Relaxed structures from a DFT study of Sr in place of Hf at the 180° domain wall on (100) in polar orthorhombic (Pca21) HfO2

They can include metastable forms and reference structures, such as a clean host or a free molecule. Learned potentials proposed many of the starting structures, and made any amorphous part.

The defect with the wall at one place (Hf63O128Sr, charge -2), relaxed in r2SCAN+rVV10:
192
Lattice="5.0433 5.0175 0 -5.0433 5.0175 0 -0.0796 -0.0986 41.7542" pbc="T T T"
Hf -4.947 4.925 0.159
Hf 0.096 4.925 0.159
O -2.794 5.77 0.601
O 2.249 5.77 0.601
O -1.247 3.401 1.252
O -1.247 8.419 1.252
O 1.273 3.594 1.353
O 1.273 8.612 1.353
O -0.479 0.784 1.932
O -0.479 5.802 1.933
Hf -2.416 4.887 2.428
Hf 2.627 4.887 2.428
Hf 0.057 2.565 2.765
Hf 0.057 7.582 2.765
O -3.093 6.627 3.218
O 1.95 6.627 3.218
O -1.181 3.945 3.835
O 3.862 3.945 3.835
O -3.71 3.926 3.953
O 1.333 3.926 3.953
O -0.607 1.588 4.5
O -0.607 6.606 4.5
Hf -2.456 2.565 5.028
Hf -2.456 7.583 5.028
Hf 0.068 4.89 5.373
Hf 0.068 9.908 5.373
O -3.132 5.865 5.845
O 1.911 5.866 5.844
O -1.197 3.516 6.417
O -1.197 8.534 6.416
O 1.325 3.526 6.557
O 1.325 8.543 6.556
O -0.617 0.854 7.098
O -0.617 5.871 7.098
Hf -2.463 4.895 7.642
Hf 2.58 4.896 7.642
Hf 0.056 2.565 7.983
Hf 0.057 7.583 7.983
O -3.143 6.612 8.451
O 1.901 6.613 8.451
O -1.204 3.946 9.015
O 3.84 3.945 9.013
O -3.727 3.938 9.157
O 1.316 3.937 9.158
O -0.628 1.592 9.697
O -0.629 6.608 9.696
Hf -2.472 2.574 10.255
Hf 2.571 2.574 10.255
Hf 0.05 4.903 10.596
Hf 0.051 9.921 10.596
O -3.15 5.874 11.054
O 1.893 5.873 11.051
O -1.211 3.526 11.62
O -1.21 8.546 11.611
O 1.309 3.534 11.761
O 1.31 8.552 11.757
O -0.633 0.87 12.299
O -0.633 5.885 12.296
Hf -2.479 4.902 12.869
Hf 2.564 4.903 12.866
Hf 0.046 2.573 13.213
Hf 0.047 7.59 13.209
O -3.155 6.623 13.655
O 1.896 6.629 13.652
O -1.216 3.954 14.23
O 3.83 3.953 14.202
O 1.302 3.948 14.364
O -3.74 3.956 14.356
O -0.635 1.602 14.915
O -0.635 6.601 14.897
Hf -2.485 2.583 15.477
Hf 2.567 2.589 15.473
Hf -4.996 4.926 15.832
Hf 0.043 4.906 15.838
O -3.152 5.897 16.279
O 1.892 5.87 16.252
O -1.203 8.559 16.774
O -1.223 3.523 16.852
O 1.303 8.54 16.918
O 1.311 3.525 16.975
O -0.637 5.891 17.523
O -0.581 0.841 17.585
Hf -2.521 4.908 18.094
Hf 2.572 4.858 18.082
Hf 0.118 7.56 18.413
Hf 0.019 2.632 18.49
O 1.983 6.587 18.85
O -3.204 6.578 19.018
O 3.736 3.742 19.331
O -3.669 3.862 19.452
O -1.233 4.128 19.467
O 1.273 4.003 19.595
O -0.637 1.937 20.208
O -0.298 6.734 20.273
Hf -2.518 2.557 20.695
Hf -2.391 7.59 20.721
Sr -5 4.959 20.975
Hf -0.012 4.877 21.063
O 2.328 5.708 21.445
O -2.301 5.756 21.532
O 1.214 3.315 22.13
O -1.278 3.544 22.232
O 1.309 8.259 22.305
O -1.36 8.519 22.34
O 0.302 5.692 22.967
O 0.546 0.769 23.103
Hf -2.637 4.843 23.325
Hf 2.352 4.835 23.289
Hf -0.078 2.521 23.656
Hf -0.087 7.557 23.665
O 3.061 6.556 24.147
O -1.986 6.559 24.25
O -3.865 3.907 24.839
O 1.177 3.897 24.765
O -1.353 3.876 24.916
O 3.694 3.893 24.928
O 0.59 6.566 25.488
O 0.528 1.616 25.572
Hf -2.613 2.511 25.91
Hf 2.425 2.517 25.925
Hf -0.097 4.846 26.26
Hf -0.087 9.871 26.264
O -1.933 5.832 26.848
O 3.091 5.827 26.832
O 1.17 3.504 27.389
O 1.178 8.492 27.396
O -1.354 3.474 27.525
O -1.353 8.498 27.533
O 0.581 0.797 28.113
O 0.571 5.825 28.094
Hf -2.614 4.854 28.537
Hf 2.425 4.863 28.533
Hf -0.087 2.53 28.873
Hf -0.089 7.55 28.877
O 3.106 6.569 29.447
O -1.939 6.565 29.453
O -3.876 3.898 29.998
O 1.166 3.897 29.989
O -1.355 3.906 30.131
O 3.686 3.908 30.135
O 0.577 1.564 30.702
O 0.584 6.576 30.698
Hf -2.617 2.529 31.149
Hf 2.425 2.529 31.148
Hf -0.094 4.858 31.49
Hf -0.094 9.876 31.491
O -1.938 5.841 32.054
O 3.104 5.842 32.054
O 1.162 3.497 32.594
O 1.162 8.513 32.596
O -1.361 3.486 32.735
O -1.362 8.504 32.736
O 0.576 0.819 33.301
O 0.576 5.837 33.3
Hf -2.622 4.868 33.762
Hf 2.421 4.868 33.762
Hf -0.101 2.538 34.103
Hf -0.101 7.556 34.104
O -1.948 6.58 34.654
O 3.096 6.58 34.653
O -3.889 3.908 35.196
O 1.154 3.907 35.195
O -1.367 3.918 35.334
O 3.676 3.918 35.334
O 0.567 1.569 35.908
O 0.568 6.586 35.907
Hf -2.631 2.543 36.372
Hf 2.412 2.543 36.372
Hf -0.107 4.867 36.717
Hf -0.107 9.885 36.718
O -1.956 5.846 37.252
O 3.087 5.846 37.252
O 1.147 3.508 37.799
O 1.147 8.526 37.799
O -1.382 3.488 37.916
O -1.382 8.506 37.916
O 0.531 0.806 38.533
O 0.531 5.824 38.533
Hf -2.62 4.87 38.981
Hf 2.423 4.87 38.981
Hf -0.145 2.547 39.318
Hf -0.146 7.564 39.318
O -2.082 6.649 39.819
O 2.961 6.649 39.819
O -3.836 3.841 40.398
O 1.207 3.841 40.398
O -1.316 4.032 40.5
O 3.727 4.032 40.5
O 0.235 1.664 41.15
O 0.235 6.681 41.15
Hf -2.659 2.509 41.586
Hf 2.384 2.509 41.586

The defect with the wall at one place (Hf63O128Sr, charge -2), relaxed in r2SCAN+rVV10:
192
Lattice="5.0433 5.0175 0 -5.0433 5.0175 0 -0.0796 -0.0986 41.7542" pbc="T T T"
Hf -4.947 4.929 0.158
Hf 0.096 4.928 0.158
O -2.795 5.774 0.602
O 2.248 5.774 0.602
O -1.246 3.403 1.25
O -1.246 8.421 1.25
O 1.274 3.597 1.353
O 1.274 8.614 1.353
O -0.478 0.786 1.932
O -0.478 5.803 1.932
Hf -2.413 4.887 2.428
Hf 2.63 4.887 2.428
Hf 0.061 2.565 2.765
Hf 0.061 7.583 2.765
O -3.089 6.627 3.219
O 1.954 6.627 3.219
O -1.176 3.944 3.835
O 3.868 3.945 3.834
O -3.704 3.925 3.954
O 1.34 3.925 3.954
O -0.6 1.587 4.501
O -0.6 6.604 4.501
Hf -2.448 2.564 5.029
Hf -2.448 7.581 5.029
Hf 0.077 4.889 5.375
Hf 0.077 9.907 5.375
O -3.122 5.863 5.847
O 1.921 5.863 5.847
O -1.186 3.513 6.417
O -1.186 8.53 6.416
O 1.336 3.523 6.558
O 1.336 8.541 6.558
O -0.606 0.85 7.1
O -0.606 5.868 7.1
Hf -2.45 4.89 7.644
Hf 2.594 4.89 7.644
Hf 0.071 2.56 7.986
Hf 0.071 7.578 7.986
O -3.128 6.607 8.455
O 1.916 6.607 8.455
O -1.188 3.94 9.017
O 3.856 3.939 9.014
O -3.711 3.931 9.16
O 1.333 3.93 9.161
O -0.611 1.585 9.7
O -0.611 6.601 9.699
Hf -2.453 2.567 10.259
Hf -2.453 7.584 10.258
Hf 0.071 4.896 10.6
Hf 0.071 9.915 10.599
O -3.129 5.866 11.059
O 1.913 5.866 11.057
O -1.189 3.518 11.623
O -1.188 8.537 11.613
O 1.331 3.527 11.767
O 1.332 8.545 11.763
O -0.612 0.862 12.302
O -0.612 5.876 12.3
Hf -2.454 4.891 12.874
Hf 2.589 4.892 12.872
Hf 0.07 2.563 13.218
Hf 0.072 7.579 13.213
O -3.132 6.611 13.662
O 1.918 6.615 13.661
O -1.188 3.944 14.235
O 3.857 3.94 14.206
O -3.711 3.939 14.364
O 1.33 3.934 14.375
O -0.612 1.587 14.912
O -0.611 6.588 14.899
Hf -2.455 2.572 15.487
Hf -2.448 7.59 15.482
Hf -4.967 4.911 15.834
Hf 0.073 4.899 15.843
O -3.128 5.88 16.285
O 1.913 5.868 16.265
O -1.171 8.541 16.779
O -1.187 3.509 16.861
O 1.332 8.529 16.944
O 1.347 3.529 16.991
O -0.624 5.886 17.516
O -0.586 0.849 17.552
Hf -2.474 4.891 18.109
Hf 2.612 4.855 18.095
Hf 0.121 7.548 18.429
Hf 0.065 2.605 18.488
O 1.906 6.514 18.91
O -3.185 6.556 18.985
O 3.798 3.78 19.343
O -3.616 3.821 19.479
O -1.157 4.123 19.491
O 1.339 3.921 19.65
O -0.726 1.817 20.11
O -0.429 6.673 20.267
Hf -2.48 2.572 20.708
Hf -2.352 7.582 20.745
Sr -4.935 4.967 21.018
Hf 0.092 4.878 21.082
O -2.705 5.815 21.578
O 2.033 5.795 21.552
O 1.33 3.444 22.235
O -1.156 3.492 22.154
O -1.239 8.408 22.293
O 1.419 8.432 22.344
O -0.363 5.732 23.003
O -0.552 0.81 23.185
Hf -2.394 4.852 23.319
Hf 2.61 4.875 23.339
Hf 0.133 2.564 23.688
Hf 0.11 7.58 23.664
O -2.797 6.69 24.121
O 2.171 6.684 24.151
O -1.275 3.761 24.857
O 3.754 3.788 24.894
O -3.798 4.116 24.862
O 1.254 4.112 24.862
O 0.206 6.731 25.634
O 0.302 1.739 25.659
Hf 2.376 2.551 25.944
Hf 2.337 7.577 25.934
Hf -0.113 4.874 26.273
Hf 4.933 4.897 26.254
O -2.078 5.792 26.765
O 2.975 5.82 26.762
O 1.165 3.488 27.422
O 1.15 8.501 27.414
O -1.37 3.517 27.524
O -1.368 8.544 27.534
O 0.514 0.792 28.125
O 0.519 5.815 28.112
Hf -2.65 4.873 28.533
Hf 2.401 4.879 28.53
Hf -0.113 2.552 28.869
Hf -0.117 7.57 28.871
O -1.979 6.593 29.42
O 3.066 6.596 29.423
O -3.897 3.915 29.997
O 1.148 3.919 29.996
O -1.377 3.922 30.13
O 3.666 3.921 30.133
O 0.551 1.583 30.699
O 0.551 6.598 30.697
Hf -2.64 2.544 31.142
Hf 2.403 2.544 31.142
Hf -0.111 4.871 31.485
Hf -0.112 9.89 31.487
O -1.962 5.854 32.041
O 3.082 5.854 32.042
O 1.148 3.507 32.593
O 1.147 8.525 32.592
O -1.377 3.5 32.732
O -1.377 8.518 32.733
O 0.558 0.83 33.298
O 0.558 5.847 33.297
Hf -2.636 4.88 33.757
Hf 2.407 4.88 33.757
Hf -0.114 2.551 34.1
Hf -0.114 7.568 34.1
O -1.961 6.59 34.647
O 3.082 6.59 34.648
O -3.899 3.918 35.192
O 1.144 3.918 35.192
O -1.378 3.928 35.331
O 3.666 3.928 35.331
O 0.556 1.579 35.904
O 0.556 6.596 35.904
Hf -2.641 2.551 36.369
Hf 2.402 2.551 36.369
Hf -0.115 4.876 36.715
Hf -0.115 9.894 36.715
O -1.964 5.854 37.248
O 3.079 5.854 37.248
O 1.14 3.516 37.796
O 1.14 8.533 37.796
O -1.388 3.495 37.913
O -1.388 8.513 37.913
O 0.525 0.813 38.53
O 0.525 5.83 38.53
Hf -2.625 4.875 38.978
Hf 2.418 4.875 38.978
Hf -0.15 2.553 39.316
Hf -0.15 7.571 39.316
O -2.085 6.654 39.817
O 2.958 6.654 39.817
O -3.838 3.845 40.396
O 1.205 3.845 40.396
O -1.319 4.037 40.499
O 3.724 4.037 40.499
O 0.233 1.667 41.147
O 0.233 6.685 41.148
Hf -2.66 2.513 41.585
Hf 2.384 2.513 41.585

The defect with the wall at one place (Hf63O128Sr, charge -2), relaxed in r2SCAN+rVV10:
192
Lattice="5.0433 5.0175 0 -5.0433 5.0175 0 -0.0796 -0.0986 41.7542" pbc="T T T"
Hf -4.95 4.924 0.158
Hf 0.093 4.924 0.158
O -2.796 5.77 0.602
O 2.248 5.771 0.602
O -1.247 3.4 1.251
O -1.247 8.417 1.251
O 1.273 3.593 1.353
O 1.273 8.611 1.353
O -0.479 0.783 1.933
O -0.478 5.8 1.933
Hf -2.414 4.884 2.428
Hf 2.629 4.885 2.428
Hf 0.061 2.562 2.765
Hf 0.06 7.58 2.765
O -3.089 6.624 3.22
O 1.954 6.624 3.22
O -1.176 3.942 3.835
O 3.867 3.942 3.835
O -3.704 3.923 3.954
O 1.339 3.922 3.954
O -0.6 1.585 4.502
O -0.6 6.602 4.502
Hf -2.448 2.562 5.029
Hf -2.448 7.58 5.029
Hf 0.077 4.887 5.374
Hf 0.077 9.905 5.374
O -3.122 5.862 5.847
O 1.922 5.862 5.847
O -1.186 3.512 6.417
O -1.186 8.529 6.416
O 1.337 3.522 6.559
O 1.336 8.54 6.558
O -0.605 0.85 7.1
O -0.605 5.867 7.1
Hf -2.449 4.889 7.644
Hf 2.594 4.89 7.644
Hf 0.072 2.56 7.986
Hf 0.072 7.577 7.985
O -3.127 6.606 8.455
O 1.917 6.607 8.455
O -1.186 3.94 9.017
O 3.857 3.94 9.014
O -3.709 3.931 9.16
O 1.334 3.93 9.161
O -0.61 1.585 9.7
O -0.61 6.601 9.699
Hf -2.451 2.568 10.259
Hf -2.451 7.585 10.258
Hf 0.073 4.897 10.6
Hf 0.073 9.916 10.599
O -3.128 5.868 11.06
O 1.914 5.868 11.057
O -1.187 3.519 11.623
O -1.186 8.538 11.613
O 1.334 3.529 11.768
O 1.335 8.546 11.763
O -0.61 0.863 12.301
O -0.61 5.878 12.299
Hf -2.451 4.893 12.874
Hf 2.592 4.894 12.872
Hf 0.073 2.565 13.218
Hf 0.075 7.581 13.213
O -3.13 6.612 13.663
O 1.92 6.616 13.662
O -1.185 3.946 14.234
O 3.86 3.942 14.206
O -3.708 3.941 14.365
O 1.333 3.935 14.377
O -0.611 1.588 14.91
O -0.61 6.59 14.898
Hf -2.451 2.575 15.488
Hf -2.444 7.593 15.484
Hf -4.963 4.914 15.833
Hf 0.077 4.903 15.843
O -3.127 5.885 16.287
O 1.914 5.874 16.267
O -1.166 8.545 16.778
O -1.183 3.513 16.86
O 1.337 8.534 16.948
O 1.352 3.534 16.995
O -0.587 0.857 17.545
O -0.627 5.894 17.512
Hf -2.468 4.894 18.11
Hf 2.617 4.862 18.096
Hf 0.121 7.552 18.429
Hf 0.07 2.609 18.489
O 1.891 6.507 18.919
O -3.187 6.553 18.994
O 3.804 3.791 19.343
O -3.604 3.816 19.485
O -1.146 4.125 19.486
O 1.345 3.919 19.66
O -0.74 1.799 20.093
O -0.452 6.677 20.256
Hf -2.469 2.574 20.715
Hf -2.355 7.592 20.747
Sr -4.925 4.962 21.019
Hf 0.097 4.897 21.083
O 2.005 5.824 21.573
O -2.737 5.856 21.616
O -1.147 3.511 22.133
O 1.336 3.474 22.259
O -1.232 8.394 22.306
O 1.442 8.451 22.385
O -0.408 5.77 22.972
O -0.66 0.891 23.079
Hf -2.378 4.867 23.334
Hf 2.62 4.873 23.343
Hf 0.105 2.574 23.691
Hf 0.113 7.588 23.696
O -3.081 6.6 24.222
O 1.957 6.579 24.285
O -1.173 3.89 24.808
O -3.697 3.946 24.924
O 1.35 3.941 24.91
O 3.862 3.913 24.854
O -0.507 6.635 25.604
O -0.459 1.662 25.667
Hf -2.442 7.548 25.942
Hf -2.432 2.526 25.952
Hf -4.937 4.866 26.281
Hf 0.118 4.862 26.28
O -2.814 5.716 26.736
O 2.241 5.708 26.746
O 1.249 3.293 27.472
O -1.276 3.648 27.48
O 1.248 8.305 27.473
O -1.28 8.641 27.488
O 0.253 0.674 28.237
O 0.254 5.703 28.218
Hf 2.364 4.842 28.56
Hf -2.688 4.85 28.554
Hf -0.118 2.529 28.877
Hf -0.115 7.548 28.882
O -2.076 6.62 29.37
O 2.968 6.622 29.365
O -3.894 3.929 30.026
O 1.147 3.929 30.021
O -1.376 3.89 30.133
O 3.667 3.89 30.137
O 0.512 1.598 30.72
O 0.516 6.611 30.718
Hf -2.652 2.537 31.145
Hf 2.389 2.535 31.146
Hf -0.122 4.861 31.487
Hf -0.121 9.88 31.488
O -1.983 5.836 32.025
O 3.06 5.836 32.024
O 1.141 3.497 32.6
O 1.141 8.514 32.601
O -1.384 3.493 32.735
O -1.384 8.511 32.736
O 0.545 0.818 33.302
O 0.544 5.835 33.302
Hf -2.645 4.871 33.758
Hf 2.398 4.872 33.757
Hf -0.12 2.545 34.102
Hf -0.12 7.562 34.101
O -1.971 6.584 34.643
O 3.072 6.584 34.643
O -3.904 3.913 35.195
O 1.14 3.913 35.195
O -1.383 3.921 35.332
O 3.66 3.921 35.333
O 0.549 1.574 35.906
O 0.549 6.591 35.906
Hf -2.646 2.545 36.369
Hf 2.397 2.545 36.369
Hf -0.12 4.87 36.715
Hf -0.12 9.887 36.715
O -1.969 5.848 37.247
O 3.074 5.848 37.247
O 1.137 3.51 37.797
O 1.137 8.527 37.797
O -1.392 3.489 37.914
O -1.392 8.507 37.914
O 0.521 0.807 38.531
O 0.521 5.824 38.532
Hf -2.628 4.87 38.979
Hf 2.415 4.87 38.979
Hf -0.153 2.548 39.316
Hf -0.153 7.565 39.316
O -2.088 6.649 39.817
O 2.955 6.648 39.818
O -3.841 3.84 40.397
O 1.202 3.84 40.397
O -1.321 4.032 40.499
O 3.722 4.032 40.499
O 0.231 1.663 41.148
O 0.23 6.681 41.149
Hf -2.661 2.509 41.585
Hf 2.382 2.509 41.585
